Relaxed surfaces of BaPdSn3 (I4mm)

Miller indices refer to the conventional cell with roughly a = 4.9 Å, c = 11.3 Å. A slab's termination, or an adsorbate's site, needn't be the most stable one. Unless it was free, the lattice is the bulk crystal's, which may come from another functional.

A (112) slab with O added as an adsorbate (3 Ba, 1 O, 3 Pd and 9 Sn atoms), relaxed in RPBE with the first 9 atoms held:
16
Lattice="6.7391 0 0 0 7.1014 0 0 0 23.2661" pbc="T T F"
Sn 2.178 0 6.65
Sn 4.594 1.745 7.129
Sn 4.594 5.356 7.129
Ba 1.154 3.551 7.205
Pd 6.565 0 8.074
Sn 3.849 3.551 9.668
Ba 2.995 0 10.198
Sn 6.368 1.775 10.195
Sn 6.368 5.326 10.195
Pd 1.497 3.584 10.994
Sn 5.725 0.1 12.857
Sn 1.331 5.312 13.229
Ba 4.829 3.654 13.343
Pd 3.158 0.088 13.404
Sn 1.611 2.229 13.415
O 6.394 1.785 13.985

A (112) slab with O added as an adsorbate (3 Ba, 1 O, 3 Pd and 9 Sn atoms), relaxed in RPBE with the first 9 atoms held:
16
Lattice="6.7391 0 0 0 7.1014 0 0 0 23.2661" pbc="T T F"
Sn 2.178 0 6.65
Sn 4.594 1.745 7.129
Sn 4.594 5.356 7.129
Ba 1.154 3.551 7.205
Pd 6.565 0 8.074
Sn 3.849 3.551 9.668
Ba 2.995 0 10.198
Sn 6.368 1.775 10.195
Sn 6.368 5.326 10.195
Pd 1.532 3.551 11.004
Sn 5.745 0.001 12.787
Sn 1.341 1.905 13.214
Sn 1.341 5.198 13.214
Ba 4.825 3.551 13.403
Pd 3.216 0 13.587
O 0.466 3.552 14.311

A (112) slab with O added as an adsorbate (3 Ba, 1 O, 3 Pd and 9 Sn atoms), relaxed in RPBE with the first 9 atoms held:
16
Lattice="6.7391 0 0 0 7.1014 0 0 0 23.2661" pbc="T T F"
Pd 3.243 0 7.338
Sn 1.359 1.907 7.425
Sn 1.359 5.194 7.425
Ba 4.721 3.551 7.575
Sn 5.822 0 7.964
Pd 1.542 3.551 9.668
Ba 2.995 0 10.569
Sn 6.368 1.775 10.571
Sn 6.368 5.326 10.571
Sn 3.902 3.562 11.02
Pd 6.356 7.09 12.71
Ba 1.259 3.463 13.483
Sn 4.511 5.256 13.598
Sn 4.797 2.026 13.712
O 2.783 1.576 14.17
Sn 1.86 6.803 14.315

A (112) slab (3 Ba, 3 Pd and 9 Sn atoms), relaxed in RPBE with the first 9 atoms held:
15
Lattice="6.7391 0 0 0 7.1014 0 0 0 23.2661" pbc="T T F"
Pd 3.243 0 7.338
Sn 1.359 1.907 7.425
Sn 1.359 5.194 7.425
Ba 4.721 3.551 7.575
Sn 5.822 0 7.964
Pd 1.542 3.551 9.668
Ba 2.995 0 10.569
Sn 6.368 1.775 10.571
Sn 6.368 5.326 10.571
Sn 3.86 3.548 11.14
Pd 6.588 0.001 12.691
Ba 1.158 3.548 13.545
Sn 4.623 1.742 13.661
Sn 4.623 5.362 13.657
Sn 2.205 7.096 14.119

A (112) slab with CO added as an adsorbate (3 Ba, 1 C, 1 O, 3 Pd and 9 Sn atoms), relaxed in RPBE with the first 9 atoms held:
17
Lattice="6.7391 0 0 0 7.1014 0 0 0 23.2661" pbc="T T F"
Sn 2.178 0 6.65
Sn 4.594 1.745 7.129
Sn 4.594 5.356 7.129
Ba 1.154 3.551 7.205
Pd 6.565 0 8.074
Sn 3.849 3.551 9.668
Ba 2.995 0 10.198
Sn 6.368 1.775 10.195
Sn 6.368 5.326 10.195
Pd 1.508 3.549 11.027
Sn 5.71 0.008 12.753
Sn 1.354 1.791 13.192
Ba 4.703 3.558 13.246
Sn 1.335 5.299 13.192
Pd 3.285 7.084 13.97
C 3.635 7.029 15.879
O 3.784 6.989 17.029

A (112) slab (3 Ba, 3 Pd and 9 Sn atoms), relaxed in RPBE with the first 9 atoms held:
15
Lattice="6.7391 0 0 0 7.1014 0 0 0 23.2661" pbc="T T F"
Sn 2.178 0 6.65
Sn 4.594 1.745 7.129
Sn 4.594 5.356 7.129
Ba 1.154 3.551 7.205
Pd 6.565 0 8.074
Sn 3.849 3.551 9.668
Ba 2.995 0 10.198
Sn 6.368 1.775 10.195
Sn 6.368 5.326 10.195
Pd 1.505 3.551 11.008
Sn 5.801 7.101 12.815
Ba 4.716 3.55 13.174
Sn 1.355 1.912 13.279
Sn 1.356 5.189 13.279
Pd 3.226 0 13.426
